Relaxed structures: amorphous Pb50Bi43Nb7 oxide

A learned potential made each cell by melting and quenching, and DFT then relaxed it at 0 K.

A cell of the glass, with its volume free (Bi19Nb3O58Pb22), relaxed in r2SCAN+rVV10:
102
Lattice="12.7 0 0 0 12.7 0 0 0 12.7" pbc="T T T"
Pb 1.851 8.278 0.12
Bi 5.188 6.246 0.411
Bi 12.477 1.122 0.528
O 7.554 11.663 0.538
Bi 7.958 9.43 0.595
Bi 2.566 3.393 0.735
O 1.9 1.415 0.839
O 6.172 4.328 0.837
O 7.135 7.088 0.756
O 0.006 7.065 0.882
O 10.615 11.847 0.945
O 4.575 2.21 1.144
Pb 8.888 0.537 1.278
O 3.495 11.628 1.321
O 12.625 9.754 1.792
Bi 5.165 0.218 1.864
Pb 9.422 3.87 2.059
O 11.717 2.711 2.201
O 6.628 9.472 2.3
O 12.682 0.192 2.41
O 2.185 7.541 2.435
O 9.274 9.52 2.41
Pb 4.408 9.593 2.631
O 5.11 6.721 2.701
O 6.925 1.913 2.794
Bi 5.739 3.629 2.796
Bi 0.106 7.956 2.915
Pb 10.96 10.871 2.964
Pb 7.257 7.061 3.109
Pb 12.672 4.46 3.261
O 7.527 4.77 3.291
O 10.628 5.275 3.359
O 8.668 12.408 3.381
Bi 1.628 11.784 3.472
O 3.905 0.813 3.648
Bi 11.455 1.275 3.978
Bi 3.24 6.53 4.029
Pb 7.809 10.368 4.03
O 5.572 11.23 3.961
O 9.458 2.836 4.108
O 0.924 9.762 4.303
Pb 7.981 1.338 4.751
O 3.847 8.42 4.822
O 0.552 0.244 4.996
O 12.523 2.884 4.959
Pb 9.257 4.871 5.147
O 1.417 7.179 5.273
Bi 4.625 12.486 5.317
O 2.936 11.304 5.387
Bi 1.845 2.23 5.532
O 2.061 4.386 5.468
Bi 2.148 9.206 5.939
Pb 10.777 7.77 6.069
O 10.271 0.925 6.229
O 11.577 5.735 6.495
Pb 10.983 11.565 6.786
Pb 1.122 5.689 6.916
O 9.593 3.801 7.286
O 12.384 8.687 7.347
Bi 11.383 2.189 7.538
O 1.397 1.976 7.554
O 9.525 7.107 7.838
Pb 7.204 11.311 7.838
O 7.755 9.234 8.114
O 11.921 0.146 8.334
Pb 6.905 7.169 8.449
O 9.365 11.46 8.445
Bi 10.5 5.386 8.533
Pb 1.448 12.586 8.56
Pb 8.098 2.841 8.75
Nb 0.241 8.621 9.141
O 2.065 8.102 9.156
O 4.993 8.373 9.184
O 10.063 2.013 9.278
Bi 9.356 9.257 9.549
O 8.562 4.864 9.62
O 12.664 10.27 9.825
O 5.959 11.121 9.759
Bi 3.381 6.689 10.043
Pb 1.665 3.211 10.13
O 11.888 7.425 10.051
Pb 10.248 12.688 10.201
O 1.494 1.089 10.414
O 8.03 7.676 10.395
O 7.911 0.566 10.642
Nb 4.818 9.621 10.62
O 3.255 10.534 10.761
O 8.477 10.561 10.978
O 6.091 5.702 11.115
Nb 6.908 11.899 11.352
O 3.513 3.356 11.527
Bi 8.118 5.882 11.521
O 1.846 6.361 11.544
O 4.084 7.97 11.612
Pb 5.656 2.71 11.849
Pb 12.391 5.678 11.912
O 5.46 0.224 12
O 5.936 9.943 12.096
Bi 2.71 12.43 12.083
O 0.756 3.577 12.244
Pb 11.787 10.323 12.403
O 0.68 11.848 12.495

A cell of the glass, with its volume free (Bi19Nb3O58Pb22), relaxed in r2SCAN+rVV10:
102
Lattice="12.3948 0 0 0 12.3948 0 0 0 12.3948" pbc="T T T"
O 7.316 0.949 0.212
Bi 10.783 9.136 0.284
O 11.307 6.455 0.354
O 7.332 6.876 0.425
O 0.525 1.272 0.689
Bi 6.456 5.016 0.714
O 11.768 10.96 0.673
Pb 7.624 11.155 0.686
O 10.033 2.142 0.769
O 1.669 6.487 0.793
O 3.598 12.15 1.121
O 3.061 2.964 1.284
O 12.188 3.951 1.31
O 2.271 9.521 1.42
Pb 4.462 10.088 1.451
O 4.343 5.93 1.739
O 9.121 9.474 1.665
O 9.505 4.863 1.818
Pb 8.135 1.923 2.098
O 11.81 8.444 2.138
Pb 1.397 11.758 2.114
Bi 4.311 1.617 2.334
Pb 11.622 2.107 2.322
Bi 11.142 5.989 2.539
O 8.619 12.178 2.456
Pb 7.708 7.994 2.583
Pb 2.776 4.704 2.699
Bi 1.369 8.319 2.867
O 9.587 7.187 3.498
Pb 9.981 10.624 3.453
O 2.785 1.046 3.64
O 4.852 10.04 3.607
O 4.457 3.443 3.754
O 1.247 10.077 4.067
O 8.156 9.699 4.344
Pb 6.462 4.309 4.353
O 7.715 2.566 4.695
Pb 6.61 11.171 4.704
Bi 4.877 8.088 4.922
O 10.25 4.88 5
Bi 9.155 6.616 5.559
Pb 3.617 1.058 5.683
Pb 0.392 2.034 5.958
Pb 9.32 3.107 6.007
Pb 3.518 4.647 6.042
Pb 0.057 5.679 6.001
O 5.801 9.555 6.086
Bi 1.772 10.314 6.121
O 1.691 0.097 6.221
O 3.165 8.055 6.177
O 6.072 6.683 6.337
O 5.553 3.788 6.404
O 2.461 2.766 6.591
O 10.914 7.186 6.642
O 12.149 10.021 6.667
O 8.057 4.801 6.926
Pb 10.364 11.826 7.102
O 12.127 3.965 7.472
Pb 6.351 1.96 7.582
Bi 7.341 8.746 7.583
Nb 6.399 5.406 7.742
O 7.69 10.874 7.692
O 11.938 1.063 7.844
O 1.354 6.434 7.792
O 4.359 5.425 8.149
Bi 3.157 7.505 8.314
Bi 11.721 8.696 8.282
Pb 5.206 11.128 8.252
O 5.512 8.975 8.716
O 1.652 9.288 8.698
O 10.324 10.299 8.688
Pb 10.813 2.643 8.969
O 6.389 3.784 9.04
Pb 1.376 4.501 8.961
O 6.961 6.589 9.033
O 9.293 0.325 9.054
Bi 1.555 0.812 9.162
O 4.778 1.543 9.163
Nb 8.466 11.093 9.634
O 8.176 9.096 9.709
O 3.492 11.334 9.93
Bi 4.459 3.724 10.051
O 6.713 11.674 10.096
O 0.255 2.227 10.207
O 0.6 11.63 10.26
O 12.249 5.238 10.477
O 2.319 6.469 10.668
Bi 1.901 10.036 10.679
Pb 6.539 8.055 10.771
Bi 7.483 2.172 10.904
O 2.717 1.563 10.993
O 0.117 8.318 10.999
Bi 4.546 0.447 11.184
O 5.066 5.458 11.474
O 9.188 11.029 11.453
Pb 11.176 0.178 11.622
O 5.525 2.668 11.608
Nb 0.489 6.592 11.586
O 8.019 3.968 11.883
Bi 1.413 2.936 12.152
Bi 10.234 4.215 12.352
Bi 3.679 6.953 12.361

A cell of the glass, with its volume free (Bi19Nb3O58Pb22), relaxed in r2SCAN+rVV10:
102
Lattice="12.5894 0 0 0 12.5894 0 0 0 12.5894" pbc="T T T"
O 3.866 0.683 0.044
Nb 7.386 5.546 0.089
O 5.789 10.093 0.082
O 0.692 5.948 0.308
O 8.775 6.66 0.513
Pb 1.62 12.379 0.499
O 5.649 5.784 0.789
Pb 11.133 10.208 0.894
O 7.936 4.096 1.237
Pb 1.246 8.236 1.317
O 2.909 4.957 1.516
O 0.616 2.926 1.581
Pb 6.874 11.476 1.563
O 11.507 8.136 1.739
O 0.579 10.528 1.713
O 5.299 2.753 2.081
Pb 9.964 5.001 2.078
O 10.238 2.634 2.302
Bi 12.007 1.443 2.635
Pb 8.025 2.28 2.605
O 1.932 0.06 2.73
Pb 4.794 4.879 2.7
O 5.102 12.162 2.658
O 10.15 10.076 2.902
Bi 3.827 1.325 3.196
Pb 1.115 4.418 3.243
Nb 10.613 8.125 3.567
O 8.949 7.429 3.718
Bi 1.31 10.989 3.87
O 11.728 6.647 3.997
O 3.108 3.55 4.121
O 8.211 3.814 4.186
O 3.514 9.906 4.178
O 12.587 2.522 4.319
O 12.05 12.167 4.419
O 6.041 8.753 4.518
Bi 5.286 10.95 4.655
Pb 10.173 11.118 4.841
O 4.65 0.847 5.142
Pb 4.097 7.756 5.071
O 11.049 9.053 5.189
Bi 6.666 4.502 5.611
Pb 0.548 7.179 5.631
Bi 10.019 3.972 5.686
Bi 7.588 8.027 5.742
O 1.957 12.427 5.697
Pb 0.206 1.2 6.11
O 9.441 1.961 6.121
Pb 7.373 0.945 6.182
Bi 3.169 4.025 6.233
O 1.379 5.115 6.154
O 6.102 6.582 6.22
O 4.272 11.046 6.604
O 8.397 4.926 6.729
O 2.098 2.336 6.773
Bi 3.561 0.508 6.973
O 6.164 2.727 6.955
Pb 1.932 10.087 7.02
O 6.996 9.613 7.14
O 11.786 6.441 7.173
O 3.568 8.454 7.236
O 10.835 3.699 7.761
O 7.888 0.097 8.162
Pb 10.188 1.416 8.239
Pb 0.234 4.732 8.297
Pb 8.665 10.402 8.37
Pb 5.091 9.917 8.466
Pb 11.453 7.993 8.665
O 3.827 3.468 8.787
O 1.099 8.473 8.783
O 2.528 11.2 8.815
O 8.373 2.673 9.031
Bi 5.988 3.338 9.003
Bi 3.024 7.171 9.002
O 5.16 7.545 9.188
Bi 7.05 6.743 9.418
Bi 9.586 4.335 9.552
O 8.385 8.379 9.628
O 11.745 6.173 9.93
O 5.78 1.431 9.975
Pb 2.522 2.285 10.072
O 7.478 10.975 10.239
Bi 7.727 0.546 10.345
O 10.807 2.79 10.276
O 3.22 8.758 10.426
Bi 1.497 10.003 10.455
O 7.501 4.768 10.968
O 0.955 3.788 11.228
O 3.099 6.103 11.316
O 6.649 7.312 11.484
Bi 4.705 11.564 11.503
Pb 7.99 9.198 11.735
O 3.449 3.335 11.849
O 0.314 8.607 11.947
Bi 11.494 6.738 11.998
Bi 11.845 2.86 12.168
Nb 2.253 4.864 12.342
O 2.84 10.718 12.26
O 6.531 0.272 12.42
Pb 4.548 7.859 12.357
Bi 5.294 2.283 12.53
O 10.777 4.622 12.496

A cell of the glass, with its volume free (Bi19Nb3O58Pb22), relaxed in r2SCAN+rVV10:
102
Lattice="12.6069 0 0 0 12.6069 0 0 0 12.6069" pbc="T T T"
Pb 2.762 2.646 0.065
O 5.202 7.398 0.07
O 12.513 8.291 0.062
O 4.285 4.432 0.28
Pb 8.21 11.121 0.425
O 11.074 1.954 0.639
O 2.427 6.647 0.628
O 7.071 9.212 0.566
Bi 12.15 5.521 0.947
Nb 10.981 8.785 1.007
O 0.529 0.274 1.241
O 0.984 3.769 1.155
Bi 5.067 9.514 1.33
O 3.469 11.581 1.256
Pb 5.032 0.524 1.527
O 10.434 7.089 1.47
Pb 9.248 2.796 1.651
O 10.975 4.242 2.136
O 6.185 11.322 2.061
O 9.395 9.615 2.312
Bi 0.066 2.245 2.393
Bi 1.607 8.298 2.4
O 12.039 9.553 2.425
O 0.519 6.428 2.632
O 2.198 1.529 2.81
Pb 1.883 11.928 2.756
Pb 2.678 5.128 2.922
Bi 8.05 7.968 3.02
Pb 9.978 11.594 3.207
O 3.205 7.283 3.445
O 6.143 8.839 3.372
O 4.651 0.44 3.748
Pb 6.081 11.097 4.329
Bi 3.63 2.197 4.359
O 0.757 3.919 4.384
Pb 11.172 4.819 4.391
Bi 11.416 8.5 4.439
O 10.517 2.739 4.528
O 0.978 8.636 4.476
O 8.222 11.613 4.522
O 4.583 5.184 4.688
O 7.093 6.358 4.694
Bi 6.408 4.218 4.913
Pb 4.955 7.417 5.02
O 8.812 8.542 4.969
O 10.996 10.491 5.049
Pb 12.416 0.012 5.285
O 2.335 1.435 5.825
O 5.241 2.609 5.993
Pb 1.628 7.067 5.966
Pb 8.679 6.652 6.214
O 10.329 0.135 6.389
Bi 1.006 3.405 6.434
Pb 9.142 10.755 6.351
Bi 10.137 2.287 6.623
O 12.051 7.654 6.557
O 1.14 11.483 6.584
Pb 3.339 12.039 6.645
O 12.271 1.818 6.773
O 11.712 4.472 6.825
O 7.018 4.56 6.962
O 2.463 8.7 7.194
Bi 6.159 2.155 7.855
O 4.692 6.383 8.006
O 7.42 7.138 7.994
Bi 11.493 6.294 8.108
Bi 1.036 9.97 8.18
O 4.462 0.857 8.317
Nb 6.326 5.686 8.47
O 0.889 6.099 8.703
Pb 11.829 0.038 8.768
O 2.82 11.041 8.76
O 10.311 1.609 8.905
Pb 3.032 4.684 8.903
Pb 3.919 8.633 8.911
O 5.389 3.742 9
Pb 2.124 1.327 9.529
O 8.166 3.251 9.631
O 10.253 11.268 9.642
Bi 8.487 0.009 9.701
O 11.753 8.083 9.701
Pb 9.771 9.152 10.04
Bi 5.117 12.13 10
O 2.006 8.835 10.091
O 6.517 5.673 10.344
O 6.409 1.15 10.478
O 3.333 6.268 10.496
O 2.402 3.259 10.591
Bi 9.985 2.923 10.706
Bi 0.838 7.228 10.727
O 0.13 0.731 10.845
O 7.555 11.003 10.857
O 3.453 0.302 11.088
Bi 6.645 3.486 11.096
Pb 6.488 8.696 11.083
O 9.403 0.941 11.369
O 4.71 10.184 11.736
Pb 2.511 10.959 11.832
O 10.007 9.67 12.224
O 8.573 3.605 12.314
Nb 3.912 6.144 12.28
Bi 11.534 0.044 12.411

A cell of the glass, with its volume free (Bi19Nb3O58Pb22), relaxed in r2SCAN+rVV10:
102
Lattice="12.6448 0 0 0 12.6448 0 0 0 12.6448" pbc="T T T"
Pb 10.923 3.101 0.049
O 6.203 3.452 0.107
O 1.86 10.473 0.111
O 4.672 9.35 0.362
Bi 3.002 0.214 0.52
O 3.003 2.822 0.542
Pb 6.155 11.513 0.472
O 6.091 6.166 0.557
O 10.402 1.067 0.691
Bi 4.584 4.448 1.108
O 5.028 0.744 1.235
O 8.714 4.037 1.289
O 0.698 7.528 1.287
O 9.005 6.885 1.404
Nb 1.398 3.134 1.649
O 9.635 11.266 1.6
Pb 7.444 2.185 1.866
O 12.11 3.43 1.935
Bi 8.829 8.959 2.032
O 1.93 4.818 2.139
Pb 11.222 6.287 2.113
Bi 11.428 12.249 2.114
O 3.131 11.709 2.403
O 10.876 8.591 2.556
O 5.431 3.608 2.836
Pb 7.848 5.481 2.861
Bi 4.192 9.822 2.936
O 5.875 11.121 2.856
O 1.752 1.924 3.028
Pb 1.964 7.042 2.989
Pb 4.775 0.465 3.445
O 10.931 0.879 3.682
O 8.378 3.343 3.899
Pb 11.035 3.102 4.037
O 8.222 8.803 4.046
O 0.081 6.502 4.127
O 1.034 9.272 4.136
O 9.761 5.951 4.245
O 11.509 11.001 4.156
O 7.881 0.665 4.5
Bi 11.532 8.844 4.618
Bi 1.416 11.295 4.556
O 5.415 9.1 4.828
O 3.521 10.893 4.754
Bi 5.126 4.34 5.014
Pb 7.121 10.812 5.036
Bi 2.131 1.944 5.244
O 5.958 2.459 5.279
O 3.07 3.815 5.301
Nb 8.032 2.245 5.405
Bi 10.147 12.292 5.426
Pb 6.952 7.573 5.48
O 0.263 2.763 5.556
O 9.858 1.95 6.021
Bi 0.616 5.603 5.987
Nb 9.607 5.565 6.072
O 10.147 10.051 6.321
O 8.239 4.38 6.411
O 11.301 4.936 6.622
Pb 4.145 9.832 6.57
O 1.585 11.013 6.709
O 9.218 7.143 6.899
O 5.466 11.633 6.949
O 0.36 7.463 7.008
O 7.216 9.184 7.007
O 11.704 12.579 6.973
O 3.185 6.441 7.111
O 7.435 1.631 7.234
O 5.183 4.171 7.291
Pb 5.305 1.356 7.365
Bi 12.005 1.973 7.587
O 1.55 1.52 7.657
Pb 12.365 10.489 7.777
Bi 9.094 9.304 7.954
Bi 3.19 4.525 8.122
Bi 1.992 7.725 8.335
O 8.405 11.332 8.514
Bi 2.447 12.535 8.691
Pb 6.491 4.974 8.896
Pb 6.297 10.941 8.965
Pb 8.44 1.17 9.083
O 6.308 0.48 9.436
O 1.759 5.934 9.396
O 0.791 11.504 9.451
O 12.222 1.826 9.887
O 4.384 4.815 9.86
O 7.082 3.08 9.963
O 2.188 0.845 10.64
Pb 1.457 2.955 10.647
O 4.349 7.744 10.741
O 1.618 8.239 11.15
Pb 0.027 0.105 11.19
Bi 5.785 1.886 11.171
Pb 2.913 6.158 11.329
Bi 3.385 9.787 11.288
O 4.341 11.87 11.821
Pb 6.164 7.999 11.965
O 7.462 0.954 12.149
Pb 7.832 5.044 12.169
Pb 9.259 12.23 12.156
O 0.529 2.354 12.565
Bi 0.322 9.047 12.559

A cell of the glass, with its volume free (Bi19Nb3O58Pb22), relaxed in r2SCAN+rVV10:
102
Lattice="12.5564 0 0 0 12.5564 0 0 0 12.5564" pbc="T T T"
O 1.584 5.498 0.21
Bi 1.536 7.811 0.168
Pb 12.521 0.557 0.37
O 11.312 3.732 0.424
Pb 10.596 6.292 0.368
O 5.485 3.2 0.509
Nb 2.621 11.145 0.455
O 9.765 1.601 0.632
O 7.036 9.142 0.657
O 10.77 11.593 0.807
Pb 8.606 11.994 0.78
Nb 7.049 3.986 1.009
O 0.848 11.098 1.17
O 9.063 4.902 1.45
Bi 0.913 4.031 1.625
Bi 7.36 7.152 1.581
O 2.987 9.268 1.641
Bi 5.135 9.749 1.837
O 3.603 11.975 1.832
O 3.119 4.015 1.963
Bi 9.988 3.108 2.156
O 5.337 7.6 2.157
Bi 3.524 1.741 2.297
O 7.802 2.677 2.282
O 6.453 5.128 2.407
Bi 11.382 10.215 2.447
O 1.46 1.564 2.623
O 9.277 10.873 2.943
O 0.361 5.408 3.134
Bi 4.673 5.781 3.674
Pb 2.267 9.116 3.824
O 11.794 11.744 3.811
Pb 11.013 6.269 3.936
Pb 9.775 0.115 4.208
O 10.854 8.863 4.231
O 4.421 9.726 4.183
Pb 6.755 1.914 4.318
O 3.844 1.634 4.41
O 2.32 11.405 4.456
Pb 0.935 0.49 4.621
O 5.758 3.914 4.689
Pb 8.744 9.342 4.854
Bi 4.313 11.791 4.919
O 6.13 6.664 4.983
Pb 0.861 3.706 5.111
O 3.399 7.438 5.129
O 3.02 4.695 5.311
O 10.875 4.369 5.417
Bi 7.517 5.001 5.71
O 12.076 6.739 5.82
O 9.012 11.404 5.806
O 8.016 2.76 5.948
Pb 5.233 8.391 6.087
Pb 12.07 8.986 6.069
Bi 4.155 3.031 6.241
O 2.115 2.205 6.665
Bi 2.459 6.264 6.765
O 9.979 9.111 6.888
O 3.708 11.389 6.936
O 5.858 0.953 7.045
Nb 11.125 5.245 7.055
O 9.412 6.146 7.066
Pb 11.027 1.878 7.172
O 0.536 4.503 7.227
O 6.438 4.712 7.48
O 11.52 11.813 7.461
O 4.209 7.118 7.775
Bi 9.532 11.292 7.897
O 3.366 4.501 7.998
O 9.281 0.893 8.122
Pb 7.468 2.311 8.053
O 10.677 3.88 8.297
Bi 4.814 12.335 8.4
Bi 1.804 2.888 8.647
O 11.709 6.702 8.551
Pb 9.676 7.769 8.609
O 0.018 1.462 8.862
Pb 5.033 5.524 9.007
Bi 0.382 11.954 9.049
O 3.471 1.299 9.08
Pb 0.682 8.374 9.27
O 11.489 9.714 9.396
Pb 12.417 5.238 10.204
Pb 3.837 9.114 10.532
Pb 8.039 5.635 10.653
O 11.826 12.041 10.869
O 10.305 5.143 10.989
O 0.058 7.344 11.116
Pb 7.561 9.082 11.133
Pb 4.14 1.492 11.314
O 9.09 10.661 11.34
Bi 10.072 2.878 11.388
O 2.97 3.319 11.372
O 1.839 9.718 11.469
Bi 11.147 10.126 11.54
O 3.213 7.269 11.565
O 8.089 3.56 11.807
O 2.358 0.134 11.945
O 8.91 7.433 11.893
O 4.374 10.391 12.28
Bi 3.728 4.91 12.542
O 6.764 5.804 12.544
